Relaxed structures from a DFT study of an ordered alloy with Sb on 1 of 8 N sites in AlN (P63mc); wurtzite structure, neutral Al8N7Sb cell of symmetry P3m1, in tension along [0001]

They can include metastable forms, forms that only their symmetry keeps from distorting, and reference structures, such as a clean host or a free molecule. Many lattices were held, and may come from another functional.

The crystal with its guest (Al8N7Sb), relaxed in r2SCAN with the lattice free:
{"group": "P3m1", "cell": {"a": 6.53, "c": 5.23}, "sites": [["Al", "1b", "1/3", "2/3", 0.134], ["Al", "1c", "2/3", "1/3", 0.4878], ["Al", "3d", 0.1403, 0.2806, 0.4772], ["Al", "3d", 0.332, 0.166, 0.9871], ["N", "1c", "2/3", "1/3", 0.1072], ["N", "3d", 0.1558, 0.3116, 0.1212], ["N", "3d", 0.3333, 0.1666, 0.6131], ["Sb", "1b", "1/3", "2/3", 0.6591]]}

The crystal with its guest (Al8N7Sb), relaxed in r2SCAN with its tensile strain held at 1% and its other strains free:
{"group": "P3m1", "cell": {"a": 6.518, "c": 5.282}, "sites": [["Al", "1a", 0, 0, 0.4874], ["Al", "1c", "2/3", "1/3", 0.1327], ["Al", "3d", 0.0523, 0.5261, 0.4764], ["Al", "3d", 0.1673, 0.3347, 0.9865], ["N", "1a", 0, 0, 0.1075], ["N", "3d", 0.0215, 0.5108, 0.1224], ["N", "3d", 0.1668, 0.3335, 0.6135], ["Sb", "1c", "2/3", "1/3", 0.6601]]}

The crystal with its guest (Al8N7Sb), relaxed in r2SCAN with its tensile strain held at 2.5% and its other strains free:
{"group": "P3m1", "cell": {"a": 6.501, "c": 5.36}, "sites": [["Al", "1b", "1/3", "2/3", 0.1303], ["Al", "1c", "2/3", "1/3", 0.4872], ["Al", "3d", 0.1409, 0.2818, 0.4753], ["Al", "3d", 0.3321, 0.166, 0.9857], ["N", "1c", "2/3", "1/3", 0.1078], ["N", "3d", 0.1561, 0.3122, 0.1241], ["N", "3d", 0.3329, 0.1664, 0.614], ["Sb", "1b", "1/3", "2/3", 0.6617]]}

The crystal with its guest (Al8N7Sb), relaxed in r2SCAN with its tensile strain held at 5% and its other strains free:
{"group": "P3m1", "cell": {"a": 6.476, "c": 5.491}, "sites": [["Al", "1a", 0, 0, 0.4886], ["Al", "1c", "2/3", "1/3", 0.1254], ["Al", "3d", 0.0501, 0.5251, 0.4737], ["Al", "3d", 0.1672, 0.3344, 0.9855], ["N", "1a", 0, 0, 0.1068], ["N", "3d", 0.0203, 0.5101, 0.1267], ["N", "3d", 0.1671, 0.3342, 0.6136], ["Sb", "1c", "2/3", "1/3", 0.6644]]}

The crystal with its guest (Al8N7Sb), relaxed in r2SCAN with its tensile strain held at 7.5% and its other strains free:
{"group": "P3m1", "cell": {"a": 6.453, "c": 5.622}, "sites": [["Al", "1a", 0, 0, 0.5069], ["Al", "1c", "2/3", "1/3", 0.8805], ["Al", "3d", 0.0485, 0.5242, 0.5276], ["Al", "3d", 0.167, 0.334, 0.0133], ["N", "1a", 0, 0, 0.8966], ["N", "3d", 0.0194, 0.5097, 0.8708], ["N", "3d", 0.1673, 0.3346, 0.3882], ["Sb", "1c", "2/3", "1/3", 0.3323]]}

The crystal with its guest (Al8N7Sb), relaxed in r2SCAN with its tensile strain held at 8.75% and its other strains free:
{"group": "P3m1", "cell": {"a": 6.442, "c": 5.687}, "sites": [["Al", "1a", 0, 0, 0.5011], ["Al", "1c", "2/3", "1/3", 0.8838], ["Al", "3d", 0.0475, 0.5237, 0.5284], ["Al", "3d", 0.1669, 0.3339, 0.0114], ["N", "1a", 0, 0, 0.9016], ["N", "3d", 0.0188, 0.5094, 0.8695], ["N", "3d", 0.1675, 0.335, 0.3903], ["Sb", "1c", "2/3", "1/3", 0.3306]]}

The crystal with its guest (Al8N7Sb), relaxed in r2SCAN with its tensile strain held at 10.32% and its other strains free:
{"group": "P3m1", "cell": {"a": 6.43, "c": 5.769}, "sites": [["Al", "1a", 0, 0, 0.1119], ["Al", "1b", "1/3", "2/3", 0.5091], ["Al", "3d", 0.3793, 0.1897, 0.4705], ["Al", "3d", 0.5002, 0.0004, 0.9919], ["N", "1b", "1/3", "2/3", 0.0897], ["N", "3d", 0.3514, 0.1757, 0.132], ["N", "3d", 0.5012, 0.0024, 0.606], ["Sb", "1a", 0, 0, 0.6719]]}

The crystal with its guest (Al8N7Sb), relaxed in r2SCAN with its tensile strain held at 10% and its other strains free:
{"group": "P3m1", "cell": {"a": 6.433, "c": 5.753}, "sites": [["Al", "1b", "1/3", "2/3", 0.1125], ["Al", "1c", "2/3", "1/3", 0.5133], ["Al", "3d", 0.1435, 0.2871, 0.4705], ["Al", "3d", 0.3328, 0.1664, 0.9897], ["N", "1c", "2/3", "1/3", 0.0861], ["N", "3d", 0.1575, 0.315, 0.1317], ["N", "3d", 0.3305, 0.1653, 0.6085], ["Sb", "1b", "1/3", "2/3", 0.6711]]}

The crystal with its guest (Al8N7Sb), relaxed in r2SCAN with its tensile strain held at 9.38% and its other strains free:
{"group": "P3m1", "cell": {"a": 6.437, "c": 5.72}, "sites": [["Al", "1a", 0, 0, 0.4934], ["Al", "1c", "2/3", "1/3", 0.8856], ["Al", "3d", 0.0469, 0.5234, 0.529], ["Al", "3d", 0.1669, 0.3339, 0.011], ["N", "1a", 0, 0, 0.9081], ["N", "3d", 0.0186, 0.5093, 0.8689], ["N", "3d", 0.1678, 0.3356, 0.3908], ["Sb", "1c", "2/3", "1/3", 0.3297]]}

The crystal with its guest (Al8N7Sb), relaxed in PBEsol with the lattice free:
{"group": "P3m1", "cell": {"a": 6.532, "c": 5.242}, "sites": [["Al", "1a", 0, 0, 0.5129], ["Al", "1c", "2/3", "1/3", 0.8623], ["Al", "3d", 0.0529, 0.5264, 0.5231], ["Al", "3d", 0.167, 0.3341, 0.0136], ["N", "1a", 0, 0, 0.8931], ["N", "3d", 0.0213, 0.5106, 0.8798], ["N", "3d", 0.1661, 0.3322, 0.387], ["Sb", "1c", "2/3", "1/3", 0.3372]]}

The crystal with its guest (Al8N7Sb), relaxed in PBEsol with its tensile strain held at 1% and its other strains free:
{"group": "P3m1", "cell": {"a": 6.519, "c": 5.295}, "sites": [["Al", "1b", "1/3", "2/3", 0.1365], ["Al", "1c", "2/3", "1/3", 0.4867], ["Al", "3d", 0.1405, 0.281, 0.476], ["Al", "3d", 0.3326, 0.1663, 0.9856], ["N", "1c", "2/3", "1/3", 0.1073], ["N", "3d", 0.1561, 0.3123, 0.1214], ["N", "3d", 0.3342, 0.1671, 0.6135], ["Sb", "1b", "1/3", "2/3", 0.6641]]}

The crystal with its guest (Al8N7Sb), relaxed in PBEsol with its tensile strain held at 2.5% and its other strains free:
{"group": "P3m1", "cell": {"a": 6.502, "c": 5.373}, "sites": [["Al", "1a", 0, 0, 0.4864], ["Al", "1c", "2/3", "1/3", 0.1342], ["Al", "3d", 0.0516, 0.5258, 0.4748], ["Al", "3d", 0.167, 0.334, 0.9846], ["N", "1a", 0, 0, 0.1077], ["N", "3d", 0.0208, 0.5104, 0.1233], ["N", "3d", 0.1664, 0.3327, 0.6141], ["Sb", "1c", "2/3", "1/3", 0.6654]]}

The crystal with its guest (Al8N7Sb), relaxed in PBEsol with its tensile strain held at 5% and its other strains free:
{"group": "P3m1", "cell": {"a": 6.475, "c": 5.504}, "sites": [["Al", "1a", 0, 0, 0.4872], ["Al", "1c", "2/3", "1/3", 0.1295], ["Al", "3d", 0.0502, 0.5251, 0.4732], ["Al", "3d", 0.1669, 0.3339, 0.9839], ["N", "1a", 0, 0, 0.1071], ["N", "3d", 0.0202, 0.5101, 0.126], ["N", "3d", 0.1666, 0.3332, 0.6141], ["Sb", "1c", "2/3", "1/3", 0.6684]]}

The crystal with its guest (Al8N7Sb), relaxed in PBEsol with its tensile strain held at 7.5% and its other strains free:
{"group": "P3m1", "cell": {"a": 6.45, "c": 5.635}, "sites": [["Al", "1a", 0, 0, 0.1241], ["Al", "1b", "1/3", "2/3", 0.4906], ["Al", "3d", 0.3818, 0.1909, 0.4718], ["Al", "3d", 0.5002, 0.0003, 0.9848], ["N", "1b", "1/3", "2/3", 0.1034], ["N", "3d", 0.3528, 0.1764, 0.1288], ["N", "3d", 0.5001, 0.0003, 0.6124], ["Sb", "1a", 0, 0, 0.6723]]}

The crystal with its guest (Al8N7Sb), relaxed in PBEsol with its tensile strain held at 8.75% and its other strains free:
{"group": "P3m1", "cell": {"a": 6.438, "c": 5.701}, "sites": [["Al", "1b", "1/3", "2/3", 0.8792], ["Al", "1c", "2/3", "1/3", 0.5043], ["Al", "3d", 0.1429, 0.2859, 0.5291], ["Al", "3d", 0.3332, 0.1666, 0.0138], ["N", "1c", "2/3", "1/3", 0.8999], ["N", "3d", 0.1571, 0.3143, 0.87], ["N", "3d", 0.3325, 0.1662, 0.3893], ["Sb", "1b", "1/3", "2/3", 0.3262]]}

The crystal with its guest (Al8N7Sb), relaxed in PBEsol with its tensile strain held at 10.63% and its other strains free:
{"group": "P3m1", "cell": {"a": 6.423, "c": 5.799}, "sites": [["Al", "1b", "1/3", "2/3", 0.884], ["Al", "1c", "2/3", "1/3", 0.4943], ["Al", "3d", 0.1438, 0.2876, 0.5303], ["Al", "3d", 0.3333, 0.1667, 0.0106], ["N", "1c", "2/3", "1/3", 0.9084], ["N", "3d", 0.1575, 0.315, 0.868], ["N", "3d", 0.3316, 0.1658, 0.3932], ["Sb", "1b", "1/3", "2/3", 0.323]]}

The crystal with its guest (Al8N7Sb), relaxed in PBEsol with its tensile strain held at 10.32% and its other strains free:
{"group": "P3m1", "cell": {"a": 6.426, "c": 5.783}, "sites": [["Al", "1a", 0, 0, 0.1164], ["Al", "1b", "1/3", "2/3", 0.5104], ["Al", "3d", 0.3794, 0.1897, 0.4696], ["Al", "3d", 0.5001, 0.0001, 0.9877], ["N", "1b", "1/3", "2/3", 0.0881], ["N", "3d", 0.3519, 0.1759, 0.1314], ["N", "3d", 0.5012, 0.0024, 0.6091], ["Sb", "1a", 0, 0, 0.6757]]}

The crystal with its guest (Al8N7Sb), relaxed in PBEsol with its tensile strain held at 10% and its other strains free:
{"group": "P3m1", "cell": {"a": 6.428, "c": 5.766}, "sites": [["Al", "1a", 0, 0, 0.1173], ["Al", "1b", "1/3", "2/3", 0.5065], ["Al", "3d", 0.3797, 0.1899, 0.4699], ["Al", "3d", 0.5, 0, 0.9871], ["N", "1b", "1/3", "2/3", 0.0913], ["N", "3d", 0.352, 0.176, 0.1311], ["N", "3d", 0.501, 0.002, 0.6098], ["Sb", "1a", 0, 0, 0.6752]]}

The crystal with its guest (Al8N7Sb), relaxed in RPBE with the lattice free:
{"group": "P3m1", "cell": {"a": 6.615, "c": 5.303}, "sites": [["Al", "1a", 0, 0, 0.4869], ["Al", "1c", "2/3", "1/3", 0.1356], ["Al", "3d", 0.053, 0.5265, 0.477], ["Al", "3d", 0.1673, 0.3346, 0.9868], ["N", "1a", 0, 0, 0.1071], ["N", "3d", 0.0216, 0.5108, 0.1209], ["N", "3d", 0.1664, 0.3329, 0.6134], ["Sb", "1c", "2/3", "1/3", 0.6603]]}

The crystal with its guest (Al8N7Sb), relaxed in RPBE with its tensile strain held at 1% and its other strains free:
{"group": "P3m1", "cell": {"a": 6.603, "c": 5.356}, "sites": [["Al", "1b", "1/3", "2/3", 0.1343], ["Al", "1c", "2/3", "1/3", 0.4867], ["Al", "3d", 0.1404, 0.2809, 0.4762], ["Al", "3d", 0.3321, 0.1661, 0.9862], ["N", "1c", "2/3", "1/3", 0.1074], ["N", "3d", 0.156, 0.312, 0.122], ["N", "3d", 0.3336, 0.1668, 0.6137], ["Sb", "1b", "1/3", "2/3", 0.6615]]}

The crystal with its guest (Al8N7Sb), relaxed in RPBE with its tensile strain held at 2.5% and its other strains free:
{"group": "P3m1", "cell": {"a": 6.586, "c": 5.436}, "sites": [["Al", "1b", "1/3", "2/3", 0.1319], ["Al", "1c", "2/3", "1/3", 0.4866], ["Al", "3d", 0.1408, 0.2816, 0.4751], ["Al", "3d", 0.3322, 0.1661, 0.9854], ["N", "1c", "2/3", "1/3", 0.1075], ["N", "3d", 0.1562, 0.3125, 0.1237], ["N", "3d", 0.3334, 0.1667, 0.6142], ["Sb", "1b", "1/3", "2/3", 0.6628]]}

The crystal with its guest (Al8N7Sb), relaxed in RPBE with its tensile strain held at 5% and its other strains free:
{"group": "P3m1", "cell": {"a": 6.559, "c": 5.568}, "sites": [["Al", "1b", "1/3", "2/3", 0.1268], ["Al", "1c", "2/3", "1/3", 0.489], ["Al", "3d", 0.1415, 0.283, 0.4735], ["Al", "3d", 0.3326, 0.1663, 0.9856], ["N", "1c", "2/3", "1/3", 0.1061], ["N", "3d", 0.1566, 0.3132, 0.1263], ["N", "3d", 0.3329, 0.1664, 0.6135], ["Sb", "1b", "1/3", "2/3", 0.6654]]}

The crystal with its guest (Al8N7Sb), relaxed in RPBE with its tensile strain held at 7.5% and its other strains free:
{"group": "P3m1", "cell": {"a": 6.536, "c": 5.701}, "sites": [["Al", "1a", 0, 0, 0.1209], ["Al", "1b", "1/3", "2/3", 0.4944], ["Al", "3d", 0.3819, 0.191, 0.4722], ["Al", "3d", 0.5001, 0.0003, 0.9871], ["N", "1b", "1/3", "2/3", 0.1016], ["N", "3d", 0.3525, 0.1762, 0.1288], ["N", "3d", 0.5004, 0.0008, 0.6114], ["Sb", "1a", 0, 0, 0.6687]]}

The crystal with its guest (Al8N7Sb), relaxed in RPBE with its tensile strain held at 6.25% and its other strains free:
{"group": "P3m1", "cell": {"a": 6.547, "c": 5.634}, "sites": [["Al", "1a", 0, 0, 0.1241], ["Al", "1b", "1/3", "2/3", 0.4914], ["Al", "3d", 0.3828, 0.1914, 0.4728], ["Al", "3d", 0.5003, 0.0005, 0.9861], ["N", "1b", "1/3", "2/3", 0.104], ["N", "3d", 0.353, 0.1765, 0.1276], ["N", "3d", 0.5003, 0.0006, 0.6127], ["Sb", "1a", 0, 0, 0.6671]]}

The crystal with its guest (Al8N7Sb), relaxed in RPBE with its tensile strain held at 9.38% and its other strains free:
{"group": "P3m1", "cell": {"a": 6.52, "c": 5.8}, "sites": [["Al", "1a", 0, 0, 0.4965], ["Al", "1c", "2/3", "1/3", 0.8842], ["Al", "3d", 0.047, 0.5235, 0.529], ["Al", "3d", 0.1667, 0.3333, 0.0099], ["N", "1a", 0, 0, 0.9058], ["N", "3d", 0.0183, 0.5092, 0.8695], ["N", "3d", 0.1674, 0.3348, 0.392], ["Sb", "1c", "2/3", "1/3", 0.3285]]}

The crystal with its guest (Al8N7Sb), relaxed in RPBE with its tensile strain held at 9.69% and its other strains free:
{"group": "P3m1", "cell": {"a": 6.518, "c": 5.817}, "sites": [["Al", "1b", "1/3", "2/3", 0.8851], ["Al", "1c", "2/3", "1/3", 0.4931], ["Al", "3d", 0.1433, 0.2866, 0.5292], ["Al", "3d", 0.3334, 0.1667, 0.0092], ["N", "1c", "2/3", "1/3", 0.9086], ["N", "3d", 0.1576, 0.3152, 0.8691], ["N", "3d", 0.3316, 0.1658, 0.393], ["Sb", "1b", "1/3", "2/3", 0.3279]]}

The crystal with its guest (Al8N7Sb), relaxed in RPBE with its tensile strain held at 9.06% and its other strains free:
{"group": "P3m1", "cell": {"a": 6.523, "c": 5.783}, "sites": [["Al", "1b", "1/3", "2/3", 0.8834], ["Al", "1c", "2/3", "1/3", 0.492], ["Al", "3d", 0.143, 0.286, 0.5291], ["Al", "3d", 0.3333, 0.1666, 0.0113], ["N", "1c", "2/3", "1/3", 0.9093], ["N", "3d", 0.1574, 0.3148, 0.8699], ["N", "3d", 0.3313, 0.1656, 0.3903], ["Sb", "1b", "1/3", "2/3", 0.3295]]}

The crystal with its guest (Al8N7Sb), relaxed in RPBE with its tensile strain held at 8.75% and its other strains free:
{"group": "P3m1", "cell": {"a": 6.525, "c": 5.767}, "sites": [["Al", "1a", 0, 0, 0.1175], ["Al", "1b", "1/3", "2/3", 0.5043], ["Al", "3d", 0.3809, 0.1905, 0.4711], ["Al", "3d", 0.5, 0.0001, 0.9883], ["N", "1b", "1/3", "2/3", 0.0937], ["N", "3d", 0.352, 0.176, 0.1299], ["N", "3d", 0.5009, 0.0017, 0.6102], ["Sb", "1a", 0, 0, 0.6701]]}
